Relaxed structures from a DFT study of an adlayer of CH3C on Si-terminated HfSi(210) (axes b < c < a)

They can include metastable forms and reference structures, such as a clean host or a free molecule. Learned potentials proposed many of the starting structures, and made any amorphous part.

A slab (C12H18Hf24Si24), relaxed in rev-vdW-DF2 with the first 20 atoms held:
78
Lattice="11.48 0 0 -4.7718 9.3161 0 0 0 22.5" pbc="T T F"
Si 0.788 1.233 6
Si 4.815 4.577 6
Si -1.598 5.891 6
Si 2.429 9.235 6
Hf 9.566 1.217 6.156
Hf 3.223 2.393 6.156
Hf 7.18 5.875 6.156
Hf 0.837 7.051 6.156
Hf 6.514 2.595 6.669
Hf 0.172 3.771 6.669
Hf 4.129 7.253 6.669
Hf -2.214 8.428 6.669
Si 4.923 0.411 6.825
Si 8.95 3.754 6.825
Si 2.537 5.069 6.825
Si 6.564 8.412 6.825
Si 2.329 3.303 8.543
Si 7.395 4.618 8.543
Si -0.057 7.961 8.543
Si 5.009 9.276 8.543
Hf 0.732 1.104 8.73
Hf 4.692 4.616 8.718
Hf -1.653 5.762 8.731
Hf 2.306 9.274 8.718
Hf 4.039 1.338 9.264
Si 6.455 2.505 9.33
Hf 9.173 2.497 9.266
Si 0.068 3.792 9.332
Hf 1.653 5.996 9.263
Si 4.069 7.163 9.33
Hf 6.787 7.155 9.266
Si -2.318 8.45 9.332
Si -0.133 2.161 11.089
Si 4.992 3.304 11.141
Si -2.518 6.819 11.089
Si 2.606 7.962 11.14
Hf 2.279 3.299 11.289
Hf 7.428 4.503 11.314
Hf -0.107 7.957 11.289
Hf 5.043 9.16 11.314
Hf 1.641 0.176 11.711
Hf 6.827 1.222 11.666
Hf -0.744 4.834 11.712
Hf 4.441 5.879 11.667
Si 4.187 1.216 12.103
Si 9.149 2.576 12.097
Si 1.8 5.875 12.1
Si 6.763 7.234 12.097
C 8.685 0.973 12.834
C 6.299 5.632 12.835
C 2.593 1.69 12.909
C 8.97 4.212 12.937
C 0.207 6.348 12.91
C 6.586 8.87 12.938
H 1.995 3.744 13.475
H -0.389 8.401 13.477
H 6.701 0.844 13.843
H 4.314 5.492 13.839
C 2.294 2.73 13.935
C -0.087 7.388 13.936
C 7.842 0.758 14.049
C 5.455 5.416 14.048
C 8.916 4.482 14.428
C 6.526 9.137 14.429
H 1.409 2.486 14.546
H 5.554 4.401 14.467
H 3.161 9.057 14.464
H 10.997 0.869 14.606
H 3.144 2.987 14.589
H 8.613 5.531 14.602
H -0.97 7.145 14.551
H 0.765 7.646 14.587
H 5.597 6.16 14.849
H 7.992 1.498 14.852
H 8.166 3.857 14.948
H -1.598 4.327 14.941
H 5.773 8.512 14.944
H -3.99 8.975 14.945

A slab (C14H21Hf24Si24), relaxed in rev-vdW-DF2 with the first 20 atoms held:
83
Lattice="11.48 0 0 -4.7718 9.3161 0 0 0 22.5" pbc="T T F"
Si 0.788 1.233 6
Si 4.815 4.577 6
Si -1.598 5.891 6
Si 2.429 9.235 6
Hf 9.566 1.217 6.156
Hf 3.223 2.393 6.156
Hf 7.18 5.875 6.156
Hf 0.837 7.051 6.156
Hf 6.514 2.595 6.669
Hf 0.172 3.771 6.669
Hf 4.129 7.253 6.669
Hf -2.214 8.428 6.669
Si 4.923 0.411 6.825
Si 8.95 3.754 6.825
Si 2.537 5.069 6.825
Si 6.564 8.412 6.825
Si 2.329 3.303 8.543
Si 7.395 4.618 8.543
Si -0.057 7.961 8.543
Si 5.009 9.276 8.543
Hf 0.725 1.118 8.739
Hf 4.696 4.611 8.713
Hf -1.657 5.776 8.721
Hf 2.299 9.265 8.714
Hf 1.669 6 9.244
Hf 6.795 7.143 9.224
Hf 4.018 1.333 9.297
Si 6.47 2.488 9.333
Hf 9.175 2.499 9.293
Si 0.071 3.821 9.33
Si 4.1 7.153 9.31
Si -2.335 8.469 9.355
Si -0.104 2.213 11.098
Si 5.052 3.316 11.132
Si -2.462 6.847 11.113
Si 2.718 7.931 11.086
Hf 2.315 3.386 11.2
Hf 7.484 4.508 11.306
Hf -0.015 8.044 11.38
Hf 5.124 9.207 11.362
Hf 6.907 1.189 11.71
Hf 4.467 5.873 11.651
Hf 1.633 0.233 11.786
Hf -0.72 4.875 11.76
Si 6.794 7.155 11.986
Si 4.095 1.303 12.075
Si 9.185 2.587 12.107
Si 1.832 5.901 12.09
C 6.336 5.588 12.819
C 5.311 0.205 12.94
C 2.551 1.899 12.878
C 6.588 8.76 12.904
C 8.673 1.04 12.962
C 9.117 4.233 12.985
C 0.284 6.403 12.957
H 4.327 5.558 13.801
C 5.468 5.477 14.026
H -2.994 9.048 14.023
C -4.109 8.879 14.187
C 2.372 2.434 14.29
C 5.555 0.341 14.432
C 8.881 0.761 14.44
H 1.314 2.698 14.482
H 2.962 3.349 14.481
C 8.768 4.309 14.458
H 5.534 4.497 14.526
C 0.053 6.482 14.455
H 4.032 8.995 14.647
H 5.922 1.342 14.729
H 7.863 3.736 14.728
H 8.574 5.36 14.738
H -0.807 7.133 14.69
H 0.343 0.406 14.819
H 9.872 1.084 14.796
H 5.606 6.28 14.769
H 7.357 7.952 14.788
H 1.525 8.925 14.785
H -0.166 5.497 14.902
H 4.63 0.167 15.01
H 0.926 6.887 14.993
H 8.134 1.266 15.074
H 2.663 1.701 15.064
H -1.894 3.949 15.108

A slab (C14H21Hf24Si24), relaxed in rev-vdW-DF2 with the first 20 atoms held:
83
Lattice="11.48 0 0 -4.7718 9.3161 0 0 0 22.5" pbc="T T F"
Si 0.788 1.233 6
Si 4.815 4.577 6
Si -1.598 5.891 6
Si 2.429 9.235 6
Hf 9.566 1.217 6.156
Hf 3.223 2.393 6.156
Hf 7.18 5.875 6.156
Hf 0.837 7.051 6.156
Hf 6.514 2.595 6.669
Hf 0.172 3.771 6.669
Hf 4.129 7.253 6.669
Hf -2.214 8.428 6.669
Si 4.923 0.411 6.825
Si 8.95 3.754 6.825
Si 2.537 5.069 6.825
Si 6.564 8.412 6.825
Si 2.329 3.303 8.543
Si 7.395 4.618 8.543
Si -0.057 7.961 8.543
Si 5.009 9.276 8.543
Hf 0.725 1.117 8.74
Hf 4.696 4.611 8.713
Hf -1.657 5.776 8.721
Hf 2.298 9.265 8.714
Hf 1.669 5.999 9.244
Hf 6.794 7.143 9.225
Hf 4.017 1.333 9.297
Si 6.469 2.488 9.332
Hf 9.175 2.499 9.293
Si 0.07 3.821 9.33
Si 4.099 7.153 9.31
Si -2.336 8.469 9.355
Si -0.106 2.213 11.097
Si 5.051 3.316 11.131
Si -2.463 6.847 11.114
Si 2.717 7.931 11.086
Hf 2.314 3.386 11.199
Hf 7.483 4.507 11.305
Hf -0.016 8.044 11.38
Hf 5.122 9.206 11.361
Hf 6.904 1.189 11.709
Hf 4.467 5.872 11.651
Hf 1.63 0.232 11.786
Hf -0.721 4.874 11.759
Si 6.793 7.154 11.988
Si 4.093 1.304 12.074
Si 9.184 2.586 12.108
Si 1.831 5.901 12.089
C 6.335 5.586 12.82
C 5.309 0.206 12.941
C 2.548 1.897 12.879
C 6.586 8.76 12.903
C 8.671 1.038 12.96
C 9.117 4.232 12.985
C 0.283 6.401 12.958
H 4.326 5.546 13.8
C 5.466 5.468 14.025
H -3.001 9.052 14.03
C -4.117 8.883 14.19
C 2.363 2.438 14.287
C 5.54 0.341 14.435
C 8.87 0.754 14.438
H 1.306 2.709 14.471
H 2.957 3.35 14.479
C 8.77 4.308 14.459
H 5.536 4.485 14.521
C 0.054 6.479 14.456
H 4.022 8.987 14.641
H 5.897 1.345 14.737
H 7.868 3.731 14.73
H 8.572 5.358 14.738
H -0.815 7.118 14.692
H 0.332 0.412 14.817
H 9.858 1.079 14.802
H 5.602 6.268 14.772
H 7.344 7.958 14.793
H 1.514 8.931 14.791
H -0.151 5.491 14.904
H 4.612 0.158 15.006
H 0.922 6.896 14.992
H 8.118 1.254 15.07
H 2.645 1.706 15.065
H -1.889 3.952 15.108

A slab (C14H21Hf24Si24), relaxed in rev-vdW-DF2 with the first 20 atoms held:
83
Lattice="11.48 0 0 -4.7718 9.3161 0 0 0 22.5" pbc="T T F"
Si 0.788 1.233 6
Si 4.815 4.577 6
Si -1.598 5.891 6
Si 2.429 9.235 6
Hf 9.566 1.217 6.156
Hf 3.223 2.393 6.156
Hf 7.18 5.875 6.156
Hf 0.837 7.051 6.156
Hf 6.514 2.595 6.669
Hf 0.172 3.771 6.669
Hf 4.129 7.253 6.669
Hf -2.214 8.428 6.669
Si 4.923 0.411 6.825
Si 8.95 3.754 6.825
Si 2.537 5.069 6.825
Si 6.564 8.412 6.825
Si 2.329 3.303 8.543
Si 7.395 4.618 8.543
Si -0.057 7.961 8.543
Si 5.009 9.276 8.543
Hf 0.745 1.102 8.717
Hf 4.685 4.586 8.736
Hf -1.651 5.767 8.712
Hf 2.295 9.264 8.739
Hf 6.804 7.158 9.224
Hf 4.026 1.33 9.279
Hf 9.177 2.501 9.287
Si 0.074 3.806 9.316
Hf 1.666 5.986 9.302
Si 4.105 7.153 9.296
Si -2.31 8.46 9.316
Si 6.486 2.474 9.376
Si -0.083 2.188 11.092
Si -2.471 6.835 11.098
Si 2.742 7.936 11.105
Si 5.145 3.312 11.196
Hf 7.545 4.51 11.219
Hf 2.352 3.442 11.319
Hf -0.046 8.09 11.346
Hf 5.186 9.181 11.409
Hf 4.507 5.888 11.587
Hf 1.62 0.168 11.696
Hf -0.688 4.882 11.701
Hf 6.934 1.185 11.802
Si 6.843 7.031 11.995
Si 4.037 1.305 12.073
Si 9.236 2.6 12.083
Si 1.755 5.955 12.128
C 5.275 0.181 12.887
C 2.475 1.754 12.925
C 9.021 4.278 12.884
C 3.036 4.833 12.869
C 8.76 1.066 12.981
C 0.191 6.418 12.961
C 6.599 8.61 12.971
H 4.859 5.792 13.747
C 3.942 5.135 14.018
C 5.811 0.623 14.226
H 6.456 1.545 14.164
C 2.221 2.085 14.384
H 4.416 4.234 14.445
C 8.757 4.483 14.366
C -0.011 6.652 14.445
C -4.353 8.611 14.392
C 9.024 0.895 14.469
H 1.157 2.345 14.54
H -3.25 8.48 14.453
H 8.542 5.549 14.561
H -0.989 7.127 14.641
H 2.803 2.943 14.749
H 7.881 3.913 14.726
H 1.653 9.174 14.725
H 10.008 1.288 14.764
H 3.468 5.719 14.824
H 4.237 9.144 14.755
H 0.175 0.216 14.938
H 4.997 0.925 14.909
H 0.756 7.308 14.887
H 2.439 1.229 15.047
H -1.868 4.205 15.008
H 0.006 5.706 15.017
H 6.707 7.764 14.968
H 8.282 1.411 15.102

A slab (C14H21Hf24Si24), relaxed in rev-vdW-DF2 with the first 20 atoms held:
83
Lattice="11.48 0 0 -4.7718 9.3161 0 0 0 22.5" pbc="T T F"
Si 0.788 1.233 6
Si 4.815 4.577 6
Si -1.598 5.891 6
Si 2.429 9.235 6
Hf 9.566 1.217 6.156
Hf 3.223 2.393 6.156
Hf 7.18 5.875 6.156
Hf 0.837 7.051 6.156
Hf 6.514 2.595 6.669
Hf 0.172 3.771 6.669
Hf 4.129 7.253 6.669
Hf -2.214 8.428 6.669
Si 4.923 0.411 6.825
Si 8.95 3.754 6.825
Si 2.537 5.069 6.825
Si 6.564 8.412 6.825
Si 2.329 3.303 8.543
Si 7.395 4.618 8.543
Si -0.057 7.961 8.543
Si 5.009 9.276 8.543
Hf 0.744 1.102 8.716
Hf 4.685 4.586 8.736
Hf -1.65 5.767 8.712
Hf 2.295 9.264 8.739
Hf 6.805 7.159 9.226
Hf 4.027 1.331 9.278
Hf 9.177 2.501 9.287
Si 0.074 3.806 9.316
Hf 1.666 5.987 9.303
Si 4.106 7.153 9.297
Si -2.309 8.46 9.315
Si 6.487 2.475 9.376
Si -0.083 2.188 11.092
Si -2.47 6.835 11.097
Si 2.743 7.936 11.107
Si 5.145 3.312 11.196
Hf 7.545 4.511 11.219
Hf 2.352 3.442 11.32
Hf -0.045 8.091 11.346
Hf 5.187 9.183 11.41
Hf 4.508 5.888 11.588
Hf 1.62 0.167 11.691
Hf -0.686 4.884 11.701
Hf 6.933 1.186 11.802
Si 6.845 7.033 11.997
Si 4.035 1.305 12.07
Si 9.236 2.602 12.083
Si 1.756 5.956 12.129
C 5.274 0.183 12.886
C 2.473 1.751 12.924
C 9.019 4.28 12.883
C 3.037 4.833 12.87
C 8.761 1.067 12.981
C 0.192 6.418 12.962
C 6.602 8.611 12.975
H 4.863 5.787 13.747
C 3.945 5.132 14.018
H 6.463 1.555 14.149
C 5.81 0.637 14.221
C 2.22 2.076 14.384
H 4.416 4.231 14.445
C 8.766 4.49 14.366
C -0.006 6.658 14.446
C -4.387 8.601 14.411
C 9.019 0.899 14.47
H 1.159 2.343 14.542
H -3.295 8.418 14.501
H 8.548 5.556 14.558
H -0.984 7.132 14.643
H 7.895 3.918 14.735
H 1.646 9.19 14.731
H 10.004 1.289 14.767
H 2.81 2.927 14.755
H 3.472 5.717 14.825
H 4.225 9.15 14.76
H 0.171 0.224 14.939
H 4.997 0.954 14.899
H 0.76 7.318 14.883
H 2.431 1.214 15.042
H -1.853 4.219 15.003
H 0.014 5.715 15.022
H 6.612 7.785 14.985
H 8.277 1.421 15.099

A slab (C16H24Hf24Si24), relaxed in rev-vdW-DF2 with the first 20 atoms held:
88
Lattice="11.48 0 0 -4.7718 9.3161 0 0 0 22.5" pbc="T T F"
Si 0.788 1.233 6
Si 4.815 4.577 6
Si -1.598 5.891 6
Si 2.429 9.235 6
Hf 9.566 1.217 6.156
Hf 3.223 2.393 6.156
Hf 7.18 5.875 6.156
Hf 0.837 7.051 6.156
Hf 6.514 2.595 6.669
Hf 0.172 3.771 6.669
Hf 4.129 7.253 6.669
Hf -2.214 8.428 6.669
Si 4.923 0.411 6.825
Si 8.95 3.754 6.825
Si 2.537 5.069 6.825
Si 6.564 8.412 6.825
Si 2.329 3.303 8.543
Si 7.395 4.618 8.543
Si -0.057 7.961 8.543
Si 5.009 9.276 8.543
Hf 0.729 1.122 8.716
Hf 4.689 4.594 8.716
Hf -1.657 5.78 8.716
Hf 2.303 9.252 8.716
Hf 4.027 1.333 9.257
Si 6.493 2.463 9.331
Hf 9.178 2.485 9.256
Si 0.051 3.828 9.328
Hf 1.641 5.992 9.257
Si 4.108 7.121 9.331
Hf 6.792 7.143 9.256
Si -2.335 8.486 9.328
Si -0.065 2.229 11.085
Si 5.126 3.297 11.088
Si -2.451 6.887 11.085
Si 2.74 7.955 11.088
Hf 2.356 3.491 11.336
Hf 7.565 4.531 11.337
Hf -0.03 8.149 11.336
Hf 5.179 9.189 11.337
Hf 1.657 0.26 11.754
Hf 6.924 1.195 11.755
Hf -0.729 4.918 11.754
Hf 4.539 5.853 11.755
Si 4.079 1.358 12.016
Si 9.232 2.515 12.013
Si 1.693 6.016 12.016
Si 6.846 7.173 12.013
C 5.278 0.239 12.89
C 8.764 1 12.931
C 2.576 1.867 12.93
C 9.018 4.14 12.893
C 2.892 4.897 12.89
C 6.378 5.659 12.931
C 0.19 6.525 12.93
C 6.632 8.799 12.893
H 6.528 1.679 14.011
H -0.559 4.306 14.008
H 4.142 6.338 14.011
H -2.945 8.964 14.008
C 5.826 0.802 14.174
C -1.68 4.244 14.176
C 3.441 5.461 14.175
C -4.066 8.902 14.176
C 8.982 0.753 14.411
C 2.499 2.185 14.41
C 6.596 5.411 14.411
C 0.114 6.843 14.41
H 10.019 0.945 14.721
H 1.518 2.623 14.674
H 3.259 2.916 14.724
H 6.383 4.358 14.674
H 7.633 5.603 14.721
H -0.867 7.282 14.674
H 0.873 7.573 14.724
H 3.997 9.016 14.674
H 6.4 0.079 14.772
H 0.454 0.469 14.782
H 5.036 1.239 14.808
H 9.698 3.343 14.804
H 4.014 4.737 14.773
H -1.932 5.127 14.782
H 2.65 5.898 14.808
H 7.312 8.001 14.804
H 2.632 1.293 15.049
H 0.246 5.951 15.05
H 8.336 1.379 15.053
H 5.95 6.037 15.053

A slab (C16H24Hf24Si24), relaxed in rev-vdW-DF2 with the first 20 atoms held:
88
Lattice="11.48 0 0 -4.7718 9.3161 0 0 0 22.5" pbc="T T F"
Si 0.788 1.233 6
Si 4.815 4.577 6
Si -1.598 5.891 6
Si 2.429 9.235 6
Hf 9.566 1.217 6.156
Hf 3.223 2.393 6.156
Hf 7.18 5.875 6.156
Hf 0.837 7.051 6.156
Hf 6.514 2.595 6.669
Hf 0.172 3.771 6.669
Hf 4.129 7.253 6.669
Hf -2.214 8.428 6.669
Si 4.923 0.411 6.825
Si 8.95 3.754 6.825
Si 2.537 5.069 6.825
Si 6.564 8.412 6.825
Si 2.329 3.303 8.543
Si 7.395 4.618 8.543
Si -0.057 7.961 8.543
Si 5.009 9.276 8.543
Hf 0.731 1.11 8.721
Hf 4.684 4.599 8.712
Hf -1.666 5.776 8.736
Hf 2.295 9.264 8.709
Hf 4.047 1.332 9.241
Hf 6.808 7.163 9.237
Si 6.476 2.487 9.305
Hf 9.157 2.503 9.298
Si 0.055 3.83 9.339
Hf 1.658 5.98 9.291
Si 4.105 7.138 9.322
Si -2.314 8.476 9.339
Si -0.208 2.104 11.006
Si 5.074 3.307 11.094
Si -2.443 6.868 11.106
Si 2.672 7.954 11.072
Hf 2.349 3.503 11.29
Hf 7.48 4.551 11.338
Hf -0.062 8.112 11.405
Hf 5.092 9.18 11.367
Hf 1.601 0.308 11.648
Hf 6.769 1.189 11.667
Hf 4.497 5.902 11.72
Hf -0.707 4.762 11.842
Si 3.989 1.403 12.016
Si 6.835 7.216 11.966
Si 9.026 2.518 12.114
Si 1.734 6.003 12.135
C 0.699 2.785 12.469
C 8.579 0.933 12.922
C 6.387 5.664 12.862
C 6.651 8.81 12.889
C 5.136 0.291 12.985
C 9.052 4.146 12.997
C 3.018 4.942 12.969
C 0.164 6.451 12.958
H 1.851 0.202 13.826
C 0.273 2.78 13.912
H -0.587 2.123 14.12
C -3.946 9.028 14.081
H -0.026 3.791 14.257
C 5.989 5.753 14.323
C 8.64 0.5 14.376
C -0.083 6.622 14.449
C 5.295 0.518 14.474
C 8.77 4.21 14.486
C 2.954 4.649 14.457
H 5.146 6.45 14.511
H 3.393 8.826 14.498
H 1.111 2.496 14.571
H -0.885 7.357 14.634
H -3.634 8.1 14.586
H 9.671 0.393 14.75
H 5.748 1.498 14.721
H 3.524 3.729 14.684
H 5.703 4.771 14.73
H 0.417 0.404 14.83
H 7.81 3.745 14.765
H 1.933 4.488 14.827
H 8.728 5.26 14.82
H 6.818 6.131 14.946
H 1.151 9.062 14.942
H 4.315 0.497 14.992
H -0.394 5.69 14.953
H 0.813 6.982 14.983
H 8.111 1.194 15.05
H 9.551 3.721 15.094
H 3.387 5.453 15.077

A slab (C16H24Hf24Si24), relaxed in rev-vdW-DF2 with the first 20 atoms held:
88
Lattice="11.48 0 0 -4.7718 9.3161 0 0 0 22.5" pbc="T T F"
Si 0.788 1.233 6
Si 4.815 4.577 6
Si -1.598 5.891 6
Si 2.429 9.235 6
Hf 9.566 1.217 6.156
Hf 3.223 2.393 6.156
Hf 7.18 5.875 6.156
Hf 0.837 7.051 6.156
Hf 6.514 2.595 6.669
Hf 0.172 3.771 6.669
Hf 4.129 7.253 6.669
Hf -2.214 8.428 6.669
Si 4.923 0.411 6.825
Si 8.95 3.754 6.825
Si 2.537 5.069 6.825
Si 6.564 8.412 6.825
Si 2.329 3.303 8.543
Si 7.395 4.618 8.543
Si -0.057 7.961 8.543
Si 5.009 9.276 8.543
Hf 0.731 1.11 8.721
Hf 4.684 4.599 8.712
Hf -1.665 5.775 8.736
Hf 2.295 9.264 8.709
Hf 4.047 1.331 9.241
Hf 6.809 7.162 9.237
Si 6.476 2.487 9.305
Hf 9.157 2.503 9.298
Si 0.055 3.829 9.339
Hf 1.658 5.98 9.291
Si 4.105 7.139 9.322
Si -2.314 8.475 9.339
Si -0.207 2.104 11.007
Si 5.075 3.306 11.094
Si -2.443 6.867 11.106
Si 2.673 7.954 11.072
Hf 2.35 3.503 11.29
Hf 7.481 4.55 11.338
Hf -0.061 8.111 11.404
Hf 5.093 9.179 11.366
Hf 1.602 0.307 11.649
Hf 6.77 1.188 11.667
Hf 4.497 5.902 11.719
Hf -0.706 4.761 11.842
Si 3.99 1.403 12.017
Si 6.836 7.214 11.966
Si 9.027 2.516 12.114
Si 1.735 6.003 12.135
C 0.701 2.783 12.47
C 8.58 0.932 12.921
C 6.387 5.663 12.863
C 6.651 8.809 12.889
C 5.136 0.29 12.985
C 9.055 4.143 12.997
C 3.019 4.941 12.968
C 0.164 6.451 12.956
H 1.851 0.198 13.828
C 0.277 2.773 13.913
H -0.582 2.114 14.119
C -3.945 9.023 14.081
H -0.023 3.781 14.262
C 5.993 5.748 14.325
C 8.641 0.498 14.375
C -0.087 6.616 14.447
C 5.294 0.512 14.474
C 8.773 4.203 14.486
C 2.955 4.649 14.456
H 5.154 6.448 14.518
H 3.4 8.821 14.496
H 1.117 2.487 14.57
H -0.894 7.347 14.631
H -3.634 8.092 14.584
H 5.744 1.493 14.725
H 3.528 3.73 14.684
H 5.704 4.766 14.729
H 0.418 0.396 14.833
H 9.672 0.398 14.751
H 7.813 3.735 14.764
H 1.934 4.484 14.825
H 8.729 5.251 14.824
H -0.396 5.681 14.947
H 6.825 6.12 14.948
H 1.154 9.056 14.939
H 4.315 0.485 14.992
H 8.105 1.188 15.049
H 0.804 6.978 14.985
H 9.555 3.713 15.093
H 3.385 5.454 15.076

A slab (C16H24Hf24Si24), relaxed in rev-vdW-DF2 with the first 20 atoms held:
88
Lattice="11.48 0 0 -4.7718 9.3161 0 0 0 22.5" pbc="T T F"
Si 0.788 1.233 6
Si 4.815 4.577 6
Si -1.598 5.891 6
Si 2.429 9.235 6
Hf 9.566 1.217 6.156
Hf 3.223 2.393 6.156
Hf 7.18 5.875 6.156
Hf 0.837 7.051 6.156
Hf 6.514 2.595 6.669
Hf 0.172 3.771 6.669
Hf 4.129 7.253 6.669
Hf -2.214 8.428 6.669
Si 4.923 0.411 6.825
Si 8.95 3.754 6.825
Si 2.537 5.069 6.825
Si 6.564 8.412 6.825
Si 2.329 3.303 8.543
Si 7.395 4.618 8.543
Si -0.057 7.961 8.543
Si 5.009 9.276 8.543
Hf 0.728 1.112 8.707
Hf 4.684 4.603 8.71
Hf -1.668 5.787 8.736
Hf 2.295 9.267 8.714
Hf 4.066 1.341 9.218
Si 6.477 2.493 9.316
Hf 9.151 2.497 9.283
Si 0.044 3.827 9.34
Hf 1.653 5.978 9.286
Si 4.098 7.14 9.325
Hf 6.809 7.18 9.274
Si -2.309 8.486 9.351
Si -0.223 2.087 11.004
Si 5.064 3.319 11.093
Si -2.467 6.866 11.104
Si 2.649 7.957 11.07
Hf 2.309 3.502 11.288
Hf 7.473 4.577 11.332
Hf 5.032 9.18 11.334
Hf -0.09 8.107 11.387
Hf 1.542 0.286 11.683
Hf 6.71 1.178 11.679
Hf 4.485 5.907 11.731
Hf -0.731 4.768 11.822
Si 3.945 1.426 11.97
Si 8.996 2.508 12.086
Si 1.714 6.005 12.121
Si 6.8 7.267 12.073
C 0.676 2.791 12.475
C 8.598 0.904 12.889
C 6.365 5.651 12.867
C 0.143 6.45 12.938
C 5.03 0.299 12.988
C 9.052 4.115 12.988
C 2.995 4.948 12.959
C 6.906 8.817 13.103
C 0.28 2.618 13.919
H -0.609 1.985 14.047
C 5.955 5.511 14.319
C 8.421 0.634 14.376
H 0.056 3.584 14.404
C 2.887 4.615 14.436
C -0.1 6.566 14.434
C 5.05 0.473 14.496
H 1.109 2.181 14.505
C 8.821 4.2 14.485
H 3.379 8.893 14.548
H 5.734 4.461 14.569
H 5.061 6.103 14.59
H -0.973 7.208 14.64
C 6.755 8.661 14.602
H 3.504 3.727 14.669
H 7.635 1.248 14.844
H 5.324 1.499 14.81
H 7.891 3.707 14.81
H 1.865 4.38 14.758
H 8.754 5.254 14.801
H 4.061 0.267 14.942
H 9.343 0.822 14.948
H -0.302 5.596 14.921
H 5.807 8.204 14.926
H 6.75 5.852 15
H 0.761 7.007 14.964
H -3.911 8.027 15.003
H 0.994 9.103 14.973
H 0.133 0.311 15.122
H -1.84 3.748 15.071
H 3.243 5.429 15.091

A slab (C18H27Hf24Si24), relaxed in rev-vdW-DF2 with the first 20 atoms held:
93
Lattice="11.48 0 0 -4.7718 9.3161 0 0 0 22.5" pbc="T T F"
Si 0.788 1.233 6
Si 4.815 4.577 6
Si -1.598 5.891 6
Si 2.429 9.235 6
Hf 9.566 1.217 6.156
Hf 3.223 2.393 6.156
Hf 7.18 5.875 6.156
Hf 0.837 7.051 6.156
Hf 6.514 2.595 6.669
Hf 0.172 3.771 6.669
Hf 4.129 7.253 6.669
Hf -2.214 8.428 6.669
Si 4.923 0.411 6.825
Si 8.95 3.754 6.825
Si 2.537 5.069 6.825
Si 6.564 8.412 6.825
Si 2.329 3.303 8.543
Si 7.395 4.618 8.543
Si -0.057 7.961 8.543
Si 5.009 9.276 8.543
Hf 0.722 1.121 8.682
Hf 4.67 4.61 8.725
Hf -1.646 5.777 8.709
Hf 2.305 9.273 8.725
Hf 4.031 1.323 9.296
Hf 9.135 2.508 9.299
Si 0.039 3.811 9.313
Hf 1.644 5.981 9.254
Hf 6.814 7.168 9.286
Si -2.318 8.468 9.307
Si 6.458 2.499 9.354
Si 4.103 7.141 9.388
Si 4.92 3.298 11.044
Si -0.195 2.174 11.071
Si -2.442 6.814 11.099
Si 2.603 7.972 11.06
Hf 2.229 3.43 11.278
Hf 7.482 4.558 11.257
Hf -0.036 8.068 11.344
Hf 4.943 9.179 11.36
Hf 1.543 0.2 11.547
Hf -0.738 4.863 11.735
Hf 6.807 1.298 11.804
Hf 4.471 5.837 11.846
Si 1.711 5.972 12.035
Si 6.746 7.259 11.988
Si 3.954 1.223 12.12
Si 9.175 2.603 12.122
C 5.973 3.701 12.531
C -3.074 7.656 12.7
C 2.38 1.827 12.779
C 0.169 6.478 12.925
C 5.202 7.686 12.906
C 5.239 0.257 12.981
C 8.637 1.09 13.005
C 9.094 4.27 12.959
C 2.838 4.809 12.955
H 0.758 0.661 13.698
C 1.501 1.489 13.944
C 5.731 3.297 13.96
H 4.778 2.774 14.123
H 4.713 5.894 14.103
H 0.841 2.323 14.237
C 4.849 7.013 14.196
C -2.694 7.614 14.153
H 6.526 2.617 14.313
C 8.659 4.363 14.411
C 2.672 4.492 14.43
C 0.191 6.359 14.444
H -1.929 8.366 14.395
C 5.495 0.097 14.467
C 8.892 0.833 14.483
H 7.834 5.084 14.534
H -2.315 6.643 14.47
H 5.773 4.158 14.65
H 3.903 7.37 14.634
H 1.415 8.576 14.645
H 9.949 0.597 14.696
H 3.261 3.604 14.695
H 1.635 4.248 14.699
H 2.04 1.122 14.833
H 8.284 3.415 14.812
H -0.163 5.376 14.805
H -3.579 7.845 14.772
H 3.522 9.299 14.842
H 5.947 0.977 14.948
H 1.206 6.484 14.851
H -0.427 7.115 14.934
H 5.647 7.1 14.956
H -0.195 9.196 15.04
H 8.622 1.683 15.129
H -2.007 4.684 15.084
H 2.99 5.304 15.11
